Relaxed structures from a DFT study of interstitial Cl in amorphous Ga-Zn oxide (Ga:Zn = 5:1)

They can include metastable forms and reference structures, such as a clean host or a free molecule. Learned potentials proposed many of the starting structures, and made any amorphous part.

A periodic cell (ClGa60O102Zn12, charge -1), relaxed in r2SCAN:
175
Lattice="12.8622 0 0 0 12.8622 0 0 0 12.8622" pbc="T T T"
Ga 4.383 1.577 0.038
O 10.641 0.789 0.139
Ga 9.33 4.27 0.144
O 12.257 6.536 0.135
O 9.6 8.173 0.14
O 2.639 2.15 0.15
O 2.197 5.679 0.336
Ga 2.587 9.75 0.352
O 7.603 0.883 0.51
O 6.729 8.285 0.478
O 7.939 5.486 0.593
O 1.087 8.682 0.624
O 4.987 5.943 0.672
Ga 8.198 7.215 0.968
O 3.872 8.607 0.988
Ga 9.833 9.826 0.99
O 5.654 11.038 1.085
O 2.803 11.4 1.066
O 0.509 0.19 1.241
O 9.179 2.801 1.276
O 0.405 4.118 1.575
Ga 3.511 5.583 1.639
Ga 11.589 0.657 1.687
O 10.444 4.983 1.674
O 4.529 1.077 1.844
Ga 12.149 5.595 1.791
Ga 6.657 9.671 1.785
O 8.34 10.469 1.849
Zn 12.74 8.642 2.098
Ga 7.768 1.934 2.162
Ga 1.566 11.944 2.3
Zn 4.464 12.044 2.282
O 6.315 3.156 2.438
O 10.932 9.287 2.379
O 3.342 3.885 2.471
O 10.914 12.045 2.479
O 8.408 7.772 2.697
Ga 10.148 3.451 2.815
O 11.414 2.044 2.886
Ga 4.646 2.577 2.874
Ga 1.526 3.503 2.852
Zn 4.074 8.376 2.944
O 0.662 10.467 2.922
O 12.729 6.891 3.02
Zn 9.051 11.87 3.042
O 3.155 6.646 3.12
O 5.908 8.841 3.243
O 7.748 0.384 3.3
O 5.924 5.911 3.345
O 1.34 1.884 3.619
O 8.528 3.109 3.691
Ga 7.174 4.385 3.709
Ga 11.727 10.848 3.718
O 2.721 12.326 3.669
Ga 9.553 8.771 3.857
Ga 6.987 7.418 4.059
O 5.355 11.717 4.073
O 3.195 9.606 4.184
O 10.906 4.461 4.298
O 1.126 4.627 4.298
Zn 12.378 1.455 4.441
O 9.931 10.594 4.36
Ga 2.133 6.141 4.545
Ga 2.654 1.017 4.575
O 4.209 1.996 4.635
O 8.071 5.784 4.587
Ga 1.41 9.616 4.634
O 12.412 9.333 4.737
Ga 6.766 12.637 4.725
O 10.473 7.423 4.778
O 12.456 12.382 4.812
Ga 12.317 7.46 4.865
Ga 5.066 5.625 4.977
O 8.064 8.657 5.035
O 5.908 3.997 5.08
Ga 9.776 5.744 5.066
Ga 4.394 10.602 5.164
Ga 12.435 4.353 5.309
O 1.387 7.657 5.28
Cl 9.889 0.952 5.633
O 3.39 5.42 5.742
O 5.709 7.146 5.707
O 7.756 11.539 5.857
O 12.59 2.694 6.044
O 6.434 1.026 6.112
Ga 5.39 2.587 6.058
O 12.41 5.968 6.108
Zn 9.734 11.534 6.066
Ga 7.294 9.775 6.217
O 1.843 0.871 6.252
O 5.491 9.643 6.319
O 1.354 10.573 6.272
Ga 0.65 12.289 6.297
O 3.801 11.55 6.675
O 9.998 5.441 6.901
Ga 8.063 1.35 6.977
O 7.824 3.113 7.033
O 3.081 8.611 7.037
Ga 4.82 7.946 7.119
Ga 1.083 2.288 7.215
O 10.621 10.368 7.229
Ga 1.414 7.791 7.342
O 12.431 8.097 7.372
O 4.684 3.322 7.581
Ga 3.387 4.996 7.59
Ga 11.361 6.587 7.681
Zn 12.453 10.102 7.732
Ga 2.642 10.32 7.686
Ga 9.018 4.194 7.783
O 2.087 3.666 7.941
O 7.819 9.194 7.893
O 0.019 12.113 7.984
Ga 4.952 11.796 8.138
O 4.692 6.21 8.185
O 1.936 6.254 8.2
Ga 9.585 9.402 8.329
O 8.796 0.425 8.366
O 10.005 7.634 8.645
O 4.511 0.568 8.739
O 1.264 9.402 8.728
O 6.555 11.276 8.788
O 0.78 1.705 8.941
O 5.091 8.627 8.889
O 10.074 3.229 8.974
O 8.097 5.262 9.006
Ga 4.883 2.307 9.14
O 12.055 5.61 9.107
O 3.585 10.919 9.202
Ga 9.792 1.499 9.486
Ga 6.671 9.493 9.458
Ga 0.917 5.911 9.695
Ga 8.729 6.856 9.746
Ga 0.13 12.853 9.705
O 6.578 2.466 9.833
Ga 1.88 2.971 9.753
Ga 5.402 6.82 9.845
O 9.445 10.461 9.847
Zn 8.066 12.038 9.762
Ga 7.104 4.21 10.14
O 7.192 7.76 10.135
Zn 10.865 4.607 10.228
Zn 3.415 0.112 10.339
O 11.365 0.879 10.251
O 3.488 2.389 10.324
Ga 3.977 9.435 10.39
O 12.537 11.055 10.4
Ga 0.709 9.352 10.534
O 1.327 4.433 10.694
O 5.818 5.294 10.79
O 1.08 7.395 10.801
O 1.589 0.021 10.965
O 8.77 1.064 10.99
Ga 10.883 10.501 10.985
O 9.873 6.201 11.063
O 4.312 7.659 11.14
O 5.576 10.081 11.065
O 11.733 8.835 11.19
O 2.391 9.772 11.363
O 8.051 3.686 11.649
O 7.653 11.7 11.651
O 4.73 0.073 11.835
Ga 7.27 1.989 11.809
Ga 11.357 1.985 11.816
O 10.761 3.7 11.881
Ga 10.939 7.376 11.986
O 0.247 2.265 12.085
Ga 5.918 11.53 12.193
O 5.701 2.77 12.511
Ga 8.992 12.723 12.524
Ga 1.363 0.905 12.572
Ga 1.176 7.052 12.61
O 10.184 11.107 12.58
Zn 1.369 3.86 12.654
Zn 6.21 4.66 12.786
Ga 5.064 7.642 12.823

A periodic cell (ClGa60O102Zn12, charge -1), relaxed in HSE06:
175
Lattice="12.8622 0 0 0 12.8622 0 0 0 12.8622" pbc="T T T"
Ga 4.382 1.576 0.042
O 10.643 0.783 0.145
O 2.639 2.145 0.124
O 12.25 6.544 0.136
O 9.605 8.181 0.14
Ga 9.327 4.266 0.157
O 2.201 5.685 0.32
Ga 2.587 9.738 0.352
O 7.613 0.89 0.518
O 6.732 8.282 0.473
O 7.954 5.498 0.586
O 1.094 8.671 0.629
O 4.986 5.943 0.678
Ga 8.205 7.223 0.961
O 3.881 8.609 0.985
Ga 9.832 9.831 0.988
O 5.669 11.039 1.076
O 2.806 11.376 1.08
O 0.516 0.182 1.245
O 9.174 2.802 1.286
O 0.423 4.143 1.585
Ga 3.503 5.584 1.631
Ga 11.595 0.649 1.686
O 10.456 4.964 1.676
O 4.514 1.083 1.845
Ga 12.148 5.598 1.788
Ga 6.659 9.665 1.777
O 8.341 10.456 1.852
Zn 12.739 8.646 2.101
Ga 7.774 1.929 2.177
Ga 1.571 11.934 2.3
Zn 4.473 12.046 2.275
O 10.931 9.293 2.37
O 6.321 3.137 2.47
O 3.341 3.886 2.464
O 10.922 12.044 2.485
O 8.415 7.767 2.69
Ga 10.156 3.443 2.819
O 11.416 2.034 2.884
Ga 4.642 2.58 2.871
Ga 1.529 3.52 2.864
Zn 4.073 8.378 2.945
O 0.664 10.468 2.933
O 12.717 6.893 3.014
Zn 9.057 11.857 3.041
O 3.143 6.649 3.104
O 5.915 8.825 3.227
O 7.755 0.375 3.308
O 5.928 5.901 3.374
O 1.341 1.903 3.623
O 8.539 3.104 3.691
Ga 7.181 4.37 3.73
Ga 11.732 10.847 3.72
O 2.713 12.339 3.666
Ga 9.556 8.766 3.848
Ga 6.998 7.409 4.047
O 5.348 11.723 4.083
O 3.193 9.609 4.192
O 10.911 4.46 4.301
O 1.135 4.64 4.308
Zn 12.382 1.454 4.442
O 9.941 10.582 4.357
Ga 2.153 6.145 4.546
Ga 2.647 1.026 4.569
O 4.202 2.004 4.631
O 8.085 5.778 4.577
Ga 1.411 9.613 4.641
O 12.419 9.324 4.727
Ga 6.77 12.63 4.728
O 10.475 7.421 4.766
O 12.455 12.38 4.824
Ga 12.317 7.455 4.853
Ga 5.102 5.619 5.016
O 8.062 8.653 5.021
O 5.927 3.99 5.106
Ga 9.785 5.745 5.066
Ga 4.388 10.607 5.171
Ga 12.44 4.362 5.307
O 1.388 7.649 5.278
Cl 9.884 0.94 5.646
O 3.408 5.428 5.741
O 5.732 7.139 5.738
O 7.752 11.519 5.845
O 12.595 2.706 6.04
O 6.445 1.027 6.105
Ga 5.383 2.573 6.053
O 12.397 5.974 6.1
Zn 9.73 11.516 6.061
O 1.835 0.877 6.243
Ga 7.284 9.758 6.205
O 5.484 9.631 6.305
O 1.353 10.572 6.275
Ga 0.657 12.288 6.3
O 3.799 11.532 6.691
O 9.997 5.446 6.899
Ga 8.066 1.354 6.977
O 7.841 3.111 7.04
O 3.071 8.599 7.042
Ga 4.813 7.943 7.12
Ga 1.078 2.29 7.21
O 10.618 10.375 7.247
Ga 1.405 7.781 7.336
O 12.432 8.094 7.372
O 4.682 3.303 7.575
Ga 3.38 5 7.586
Ga 11.359 6.591 7.68
Zn 12.454 10.104 7.728
Ga 2.636 10.303 7.691
Ga 9.025 4.197 7.782
O 2.093 3.664 7.925
O 7.821 9.2 7.882
O 0.032 12.118 7.985
O 1.923 6.247 8.196
O 4.678 6.205 8.193
Ga 4.933 11.784 8.159
Ga 9.58 9.401 8.329
O 8.785 0.444 8.38
O 9.996 7.636 8.632
O 1.255 9.398 8.73
O 4.518 0.557 8.756
O 6.545 11.259 8.773
O 0.783 1.714 8.932
O 5.082 8.619 8.885
O 10.077 3.233 8.969
O 8.107 5.253 9.014
Ga 4.89 2.3 9.132
O 12.051 5.62 9.106
O 3.575 10.899 9.203
Ga 6.661 9.482 9.44
Ga 9.79 1.512 9.493
Ga 1.886 2.979 9.73
Ga 0.91 5.911 9.694
Ga 8.727 6.857 9.734
Zn 8.06 12.024 9.737
Ga 0.122 12.86 9.702
O 6.571 2.474 9.842
Ga 5.398 6.819 9.844
O 9.447 10.453 9.848
Ga 7.104 4.209 10.141
O 7.188 7.755 10.11
Zn 10.852 4.614 10.226
O 11.369 0.901 10.25
O 3.486 2.39 10.3
Zn 3.406 0.148 10.356
Ga 3.98 9.434 10.397
O 12.53 11.059 10.399
Ga 0.707 9.356 10.532
O 1.322 4.425 10.679
O 5.822 5.298 10.783
O 1.069 7.39 10.802
O 1.571 0.042 10.966
O 8.79 1.106 11.01
O 9.879 6.225 11.047
Ga 10.881 10.504 10.986
O 4.328 7.666 11.143
O 5.581 10.087 11.053
O 11.738 8.846 11.199
O 2.39 9.758 11.366
O 7.639 11.749 11.627
O 8.03 3.702 11.664
O 4.718 0.068 11.848
Ga 7.276 2 11.827
Ga 11.34 1.989 11.825
O 10.736 3.698 11.875
Ga 10.939 7.387 11.983
O 0.22 2.272 12.133
Ga 5.918 11.532 12.183
O 5.701 2.765 12.522
Ga 8.99 12.739 12.514
Ga 1.346 0.915 12.575
Ga 1.167 7.05 12.607
O 10.162 11.108 12.571
Zn 1.374 3.859 12.65
Zn 6.215 4.67 12.772
Ga 5.066 7.638 12.829

A periodic cell (Ga60O102Zn12), relaxed in r2SCAN:
174
Lattice="12.8622 0 0 0 12.8622 0 0 0 12.8622" pbc="T T T"
Ga 4.393 1.58 0.044
O 2.654 2.179 0.142
O 12.257 6.551 0.096
O 9.592 8.307 0.09
O 10.561 1.129 0.29
O 2.123 5.702 0.382
O 7.804 1.153 0.537
O 6.687 8.325 0.455
Ga 2.531 9.883 0.509
O 7.994 5.592 0.563
O 4.958 5.949 0.63
O 1.08 8.728 0.792
Ga 8.195 7.34 0.916
O 3.849 8.682 1.034
Ga 9.853 9.96 0.982
O 5.716 11.061 1.032
O 0.45 0.334 1.098
O 2.808 11.531 1.277
O 10.51 4.708 1.395
O 0.376 3.916 1.487
Ga 3.503 5.509 1.609
Ga 11.597 0.684 1.73
Ga 12.212 5.468 1.653
O 4.565 1.017 1.847
Ga 6.652 9.68 1.79
O 8.329 10.492 1.862
Ga 7.47 1.772 2.216
Zn 12.742 8.502 2.284
O 10.968 9.341 2.312
Zn 4.531 11.972 2.255
O 3.29 3.816 2.438
O 10.778 12.115 2.447
Ga 1.618 12.459 2.406
O 6.173 3.069 2.532
Ga 1.5 3.215 2.723
O 8.439 7.792 2.664
Ga 10.324 3.475 2.766
Ga 4.499 2.485 2.939
O 8.558 3.141 2.927
O 0.571 11 2.872
O 11.412 2.005 3.04
O 12.715 6.638 2.976
Zn 4.046 8.278 2.987
O 3.194 6.511 3.114
O 1.766 1.48 3.224
O 5.905 8.804 3.224
Zn 8.981 11.84 3.16
O 7.633 0.333 3.348
O 5.957 5.87 3.306
Ga 7.188 4.38 3.55
Ga 11.691 10.878 3.589
Ga 9.591 8.752 3.841
Ga 7.008 7.389 4.009
O 5.294 11.702 4.079
O 2.555 12.075 4.077
O 3.19 9.513 4.209
O 1.146 4.257 4.26
O 10.83 4.424 4.272
O 12.774 9.172 4.267
O 8.177 5.702 4.418
Ga 1.511 10.229 4.376
O 9.988 10.529 4.359
Ga 2.187 5.797 4.47
O 4.225 1.932 4.729
O 10.614 7.454 4.723
Ga 2.709 0.886 4.758
Ga 6.714 12.56 4.817
Zn 11.306 1.265 4.898
Ga 12.488 7.397 4.889
Ga 5.148 5.541 4.978
O 8.115 8.532 5.044
O 12.122 12.318 4.995
O 6.081 3.954 5.074
Ga 9.832 5.825 5.055
Ga 12.404 4.216 5.224
Ga 4.376 10.542 5.174
O 1.489 7.25 5.265
O 9.652 0.663 5.656
O 3.48 5.171 5.681
O 5.701 7.111 5.661
O 7.796 11.424 5.772
Zn 9.875 11.635 6.039
O 6.543 1.002 6.143
Ga 5.525 2.56 6.068
O 12.356 2.608 6.085
O 12.35 5.799 6.064
Ga 7.342 9.696 6.193
O 1.245 10.623 6.243
O 1.706 0.912 6.289
O 5.522 9.602 6.302
Ga 0.499 12.339 6.33
O 3.778 11.495 6.691
Ga 8.348 1.287 6.766
O 8.054 3.063 6.861
O 9.935 5.587 6.902
O 3.067 8.618 7.034
Ga 1.502 7.622 7.103
Ga 4.818 7.931 7.089
O 12.517 8.052 7.08
Ga 0.925 2.324 7.218
O 10.638 10.305 7.174
O 4.775 3.299 7.58
Ga 3.438 4.913 7.554
Ga 11.412 6.607 7.617
Zn 12.467 10.047 7.648
Ga 9.101 4.191 7.726
Ga 2.552 10.299 7.683
O 2.09 3.617 7.873
O 7.863 9.127 7.882
O 12.787 12.143 8.026
O 4.711 6.183 8.137
Ga 4.939 11.724 8.142
O 2.01 6.231 8.181
Ga 9.612 9.414 8.338
O 8.837 0.463 8.366
O 10.113 7.663 8.74
O 1.164 9.474 8.748
O 6.571 11.22 8.74
O 4.56 0.514 8.753
O 10.222 3.227 8.86
O 5.108 8.59 8.876
O 0.662 1.788 8.96
O 8.183 5.233 8.995
Ga 4.893 2.265 9.121
O 12.154 5.754 9.096
O 3.561 10.865 9.205
Ga 6.693 9.448 9.419
Ga 9.837 1.53 9.456
Ga 0.115 0.024 9.71
Ga 1.863 2.999 9.71
Ga 1.031 6.043 9.715
Ga 8.773 6.848 9.734
Zn 8.057 12.062 9.672
O 6.582 2.495 9.845
Ga 5.365 6.848 9.816
O 9.444 10.5 9.842
Ga 7.068 4.256 10.058
Zn 11.115 4.542 10.054
O 7.227 7.731 10.137
Zn 3.431 0.115 10.32
O 11.336 0.837 10.323
O 3.472 2.383 10.271
Ga 3.967 9.473 10.455
O 12.559 11.148 10.52
O 1.413 4.515 10.641
Ga 0.735 9.48 10.569
O 5.78 5.309 10.738
O 1.616 0.054 10.913
O 1.136 7.501 10.857
O 8.858 1.274 11.025
O 5.622 10.095 11.037
Ga 10.883 10.589 10.977
O 4.293 7.696 11.145
O 9.866 6.184 11.185
O 11.739 8.917 11.199
O 2.399 9.867 11.491
O 8.009 3.828 11.641
O 7.631 11.976 11.598
Ga 7.286 2.085 11.745
O 10.768 3.734 11.701
O 4.715 0.08 11.841
Ga 11.398 2.034 11.796
O 0.306 2.364 11.866
Ga 10.96 7.48 11.994
Ga 5.937 11.553 12.135
Ga 9.062 0.017 12.483
Ga 1.359 0.991 12.465
O 5.725 2.781 12.537
Zn 1.428 3.907 12.569
Ga 9.421 4.731 12.553
O 10.178 11.272 12.563
Zn 6.222 4.725 12.711
Ga 1.189 7.158 12.67
Ga 5 7.687 12.851

A periodic cell (Ga60O102Zn12), relaxed in HSE06:
174
Lattice="12.8622 0 0 0 12.8622 0 0 0 12.8622" pbc="T T T"
Ga 4.394 1.581 0.047
O 2.657 2.175 0.116
O 12.252 6.557 0.093
O 9.6 8.309 0.097
O 10.572 1.109 0.286
O 2.128 5.707 0.362
O 7.822 1.168 0.548
O 6.692 8.321 0.454
Ga 2.533 9.874 0.512
O 8.007 5.603 0.554
O 4.957 5.951 0.636
O 1.09 8.717 0.792
Ga 8.202 7.344 0.916
O 3.858 8.687 1.032
Ga 9.85 9.959 0.983
O 5.732 11.063 1.025
O 0.457 0.33 1.111
O 2.807 11.512 1.295
O 10.517 4.692 1.385
O 0.39 3.937 1.496
Ga 3.494 5.511 1.598
Ga 12.205 5.469 1.643
Ga 11.6 0.681 1.732
O 4.549 1.022 1.846
Ga 6.651 9.673 1.783
O 8.329 10.474 1.871
Ga 7.484 1.771 2.23
Zn 4.542 11.974 2.247
Zn 12.737 8.51 2.274
O 10.968 9.354 2.31
O 3.293 3.817 2.428
Ga 1.62 12.448 2.412
O 10.783 12.117 2.453
O 6.18 3.05 2.566
Ga 1.505 3.226 2.727
O 8.448 7.784 2.664
Ga 10.324 3.479 2.768
Ga 4.496 2.486 2.935
O 8.561 3.144 2.933
O 0.571 10.998 2.888
O 11.396 2.001 3.035
O 12.69 6.644 2.962
Zn 4.042 8.283 2.99
O 3.185 6.512 3.098
O 1.765 1.493 3.22
O 5.911 8.787 3.209
Zn 8.984 11.828 3.155
O 7.638 0.325 3.35
O 5.965 5.86 3.337
Ga 7.193 4.371 3.572
Ga 11.691 10.88 3.59
Ga 9.592 8.749 3.842
Ga 7.017 7.383 4
O 5.286 11.709 4.09
O 2.545 12.088 4.084
O 3.188 9.525 4.215
O 1.154 4.268 4.26
O 10.839 4.429 4.265
O 12.783 9.16 4.263
O 8.188 5.698 4.42
Ga 1.506 10.224 4.385
O 9.996 10.521 4.359
Ga 2.215 5.79 4.467
Ga 2.697 0.901 4.75
O 4.216 1.94 4.723
O 10.614 7.455 4.722
Ga 6.718 12.555 4.816
Zn 11.305 1.26 4.902
Ga 12.489 7.38 4.853
Ga 5.186 5.537 5.016
O 8.11 8.533 5.034
O 12.129 12.317 5.001
O 6.101 3.948 5.099
Ga 9.84 5.825 5.057
Ga 12.411 4.225 5.218
Ga 4.367 10.554 5.183
O 1.484 7.225 5.255
O 9.656 0.656 5.673
O 3.502 5.175 5.681
O 5.717 7.109 5.689
O 7.79 11.409 5.761
O 12.336 5.809 6.05
Zn 9.871 11.622 6.038
O 6.552 1.005 6.13
Ga 5.516 2.546 6.059
O 12.366 2.622 6.078
Ga 7.33 9.686 6.186
O 1.245 10.623 6.245
O 1.698 0.919 6.28
O 5.513 9.595 6.291
Ga 0.507 12.338 6.332
O 3.772 11.476 6.712
Ga 8.35 1.288 6.766
O 8.073 3.059 6.861
O 9.941 5.587 6.902
O 3.052 8.6 7.041
Ga 1.496 7.594 7.082
Ga 4.809 7.93 7.092
O 12.53 8.045 7.097
Ga 0.921 2.323 7.216
O 10.638 10.313 7.197
O 4.775 3.28 7.573
Ga 3.438 4.911 7.551
Ga 11.412 6.614 7.614
Zn 12.472 10.044 7.641
Ga 9.104 4.194 7.724
Ga 2.545 10.28 7.693
O 2.097 3.613 7.857
O 7.863 9.135 7.874
O 12.799 12.157 8.027
O 4.699 6.176 8.146
O 2.001 6.218 8.174
Ga 4.921 11.71 8.166
Ga 9.607 9.413 8.342
O 8.82 0.479 8.377
O 10.103 7.663 8.732
O 6.559 11.204 8.734
O 4.566 0.503 8.772
O 10.223 3.223 8.847
O 1.155 9.498 8.763
O 5.105 8.579 8.872
O 0.666 1.801 8.957
O 8.19 5.223 9.001
Ga 4.905 2.256 9.113
O 12.151 5.76 9.092
O 3.557 10.84 9.21
Ga 6.685 9.436 9.404
Ga 9.832 1.536 9.457
Ga 0.107 0.031 9.71
Ga 1.874 3.009 9.687
Ga 1.026 6.046 9.71
Ga 8.773 6.844 9.729
Zn 8.046 12.05 9.657
Ga 5.364 6.848 9.815
O 9.442 10.495 9.846
O 6.578 2.502 9.855
Zn 11.123 4.524 10.034
Ga 7.069 4.256 10.061
O 7.226 7.726 10.115
O 3.475 2.389 10.246
Zn 3.421 0.151 10.338
O 11.338 0.858 10.313
Ga 3.969 9.474 10.468
O 12.547 11.159 10.53
O 1.403 4.509 10.624
Ga 0.731 9.495 10.574
O 5.785 5.313 10.733
O 1.6 0.072 10.914
O 1.127 7.5 10.853
O 8.877 1.306 11.04
O 5.626 10.099 11.031
Ga 10.877 10.591 10.982
O 4.309 7.704 11.148
O 9.863 6.199 11.185
O 11.739 8.926 11.206
O 2.396 9.859 11.498
O 8 3.839 11.647
O 7.611 12.03 11.583
O 10.753 3.737 11.687
Ga 11.379 2.038 11.797
Ga 7.295 2.094 11.757
O 4.702 0.075 11.855
O 0.28 2.367 11.903
Ga 10.959 7.487 11.991
Ga 5.936 11.556 12.128
Ga 9.06 0.03 12.477
Ga 1.343 0.999 12.47
O 5.731 2.773 12.547
Ga 9.422 4.74 12.542
Zn 1.429 3.906 12.561
O 10.149 11.268 12.558
Zn 6.222 4.731 12.705
Ga 1.182 7.157 12.661
Ga 5.004 7.685 12.857

A periodic cell (Ga60O102Zn12), relaxed in r2SCAN:
174
Lattice="12.8622 0 0 0 12.8622 0 0 0 12.8622" pbc="T T T"
Ga 4.41 1.588 0.009
O 2.671 2.167 0.113
O 12.243 6.556 0.08
O 9.6 8.3 0.095
O 10.586 1.048 0.331
O 2.167 5.682 0.311
Ga 2.568 9.794 0.369
O 7.832 1.167 0.549
O 6.708 8.371 0.451
O 7.978 5.604 0.557
O 4.989 5.966 0.634
O 1.081 8.699 0.651
Ga 8.188 7.351 0.924
O 3.865 8.642 0.977
Ga 9.856 9.952 0.989
O 5.676 11.105 1.065
O 2.8 11.44 1.087
O 0.501 0.194 1.195
O 10.48 4.77 1.438
O 0.366 4.066 1.533
Ga 3.506 5.585 1.598
Ga 12.164 5.566 1.682
Ga 11.652 0.673 1.782
O 4.591 1.062 1.812
Ga 6.656 9.738 1.789
O 8.337 10.554 1.828
Zn 12.73 8.646 2.128
Ga 7.486 1.797 2.223
O 10.936 9.324 2.344
Ga 1.584 12.041 2.331
Zn 4.446 12.036 2.301
O 3.301 3.906 2.432
O 6.181 3.111 2.482
O 10.893 12.058 2.484
O 8.408 7.831 2.666
Ga 1.488 3.444 2.813
Ga 10.322 3.503 2.791
Ga 4.495 2.545 2.88
O 8.551 3.181 2.943
O 12.665 6.829 2.95
Zn 4.071 8.354 2.927
O 0.656 10.568 2.938
O 11.348 2.001 3.042
O 3.115 6.646 3.061
Zn 9.049 11.883 3.131
O 5.908 8.847 3.214
O 5.901 5.911 3.307
O 7.691 0.361 3.36
O 1.474 1.778 3.398
Ga 7.148 4.41 3.523
Ga 11.715 10.84 3.718
O 2.752 12.291 3.726
Ga 9.557 8.776 3.859
Ga 6.978 7.425 4.011
O 5.366 11.673 4.07
O 3.201 9.568 4.179
O 10.853 4.46 4.294
O 1.118 4.556 4.284
O 8.121 5.722 4.406
O 9.934 10.565 4.376
Ga 2.174 6.06 4.51
Ga 2.617 1.024 4.581
O 12.457 9.246 4.615
Ga 1.42 9.644 4.585
O 4.206 1.991 4.661
O 10.496 7.42 4.74
Ga 12.347 7.389 4.824
Ga 6.745 12.574 4.81
Zn 11.383 1.269 4.899
O 12.26 12.335 4.915
Ga 5.149 5.566 4.996
O 8.077 8.576 5.045
O 6.057 3.973 5.059
Ga 9.756 5.786 5.078
O 1.411 7.57 5.242
Ga 4.392 10.572 5.16
Ga 12.425 4.288 5.278
O 9.729 0.662 5.684
O 3.445 5.343 5.686
O 5.739 7.121 5.684
O 7.777 11.467 5.857
Ga 5.478 2.554 6.013
O 6.561 1.042 6.11
O 12.424 2.651 6.075
O 12.389 5.908 6.074
Zn 9.817 11.633 6.08
O 1.786 0.883 6.235
Ga 7.327 9.724 6.218
O 1.332 10.578 6.234
O 5.511 9.614 6.309
Ga 0.61 12.297 6.271
Ga 8.378 1.302 6.743
O 3.807 11.527 6.669
O 8.134 3.083 6.79
O 9.964 5.555 6.91
O 3.086 8.612 7.015
Ga 4.829 7.937 7.089
Ga 0.995 2.282 7.182
Ga 1.436 7.751 7.249
O 10.624 10.346 7.22
O 12.459 8.091 7.288
O 4.773 3.317 7.539
Ga 3.418 4.953 7.54
Ga 11.38 6.622 7.654
Zn 12.461 10.099 7.696
Ga 2.626 10.319 7.669
Ga 9.13 4.168 7.754
O 2.102 3.628 7.853
O 7.854 9.127 7.897
O 0.032 12.123 7.983
O 4.702 6.195 8.144
Ga 4.974 11.761 8.12
O 1.97 6.239 8.15
O 8.831 0.469 8.362
Ga 9.604 9.411 8.355
O 4.562 0.541 8.728
O 1.248 9.421 8.704
O 10.075 7.654 8.764
O 6.58 11.231 8.762
O 0.735 1.746 8.932
O 10.229 3.203 8.895
O 5.113 8.603 8.876
O 8.186 5.219 8.994
Ga 4.929 2.285 9.086
O 12.114 5.686 9.085
O 3.6 10.9 9.186
Ga 6.701 9.457 9.437
Ga 9.862 1.496 9.457
Ga 0.158 0.006 9.694
Ga 1.91 2.984 9.68
Ga 0.991 5.962 9.676
Zn 8.06 12.073 9.695
O 6.623 2.482 9.817
Ga 5.378 6.832 9.814
Ga 8.753 6.829 9.753
O 9.43 10.493 9.863
Ga 7.086 4.24 10.071
Zn 11.112 4.5 10.106
O 7.212 7.72 10.146
Zn 3.437 0.126 10.305
O 11.382 0.829 10.314
O 3.521 2.413 10.255
Ga 3.997 9.456 10.394
O 12.57 11.095 10.42
Ga 0.735 9.405 10.513
O 1.333 4.439 10.635
O 5.792 5.291 10.736
O 1.102 7.436 10.793
O 1.623 0.054 10.938
O 8.902 1.244 11.043
Ga 10.897 10.577 10.964
O 4.311 7.679 11.126
O 5.625 10.087 11.052
O 9.859 6.164 11.195
O 11.74 8.897 11.167
O 2.406 9.803 11.374
O 8.037 3.814 11.644
O 7.626 11.976 11.627
Ga 7.322 2.07 11.747
O 4.729 0.087 11.81
Ga 11.375 1.987 11.832
O 10.774 3.706 11.761
Ga 10.948 7.476 11.975
O 0.266 2.286 12.063
Ga 5.922 11.553 12.158
Ga 1.385 0.924 12.548
O 5.75 2.777 12.498
Ga 9.069 12.847 12.515
Zn 1.406 3.863 12.606
Ga 9.42 4.732 12.58
Ga 1.184 7.093 12.6
O 10.208 11.246 12.559
Zn 6.213 4.708 12.716
Ga 5.054 7.686 12.813
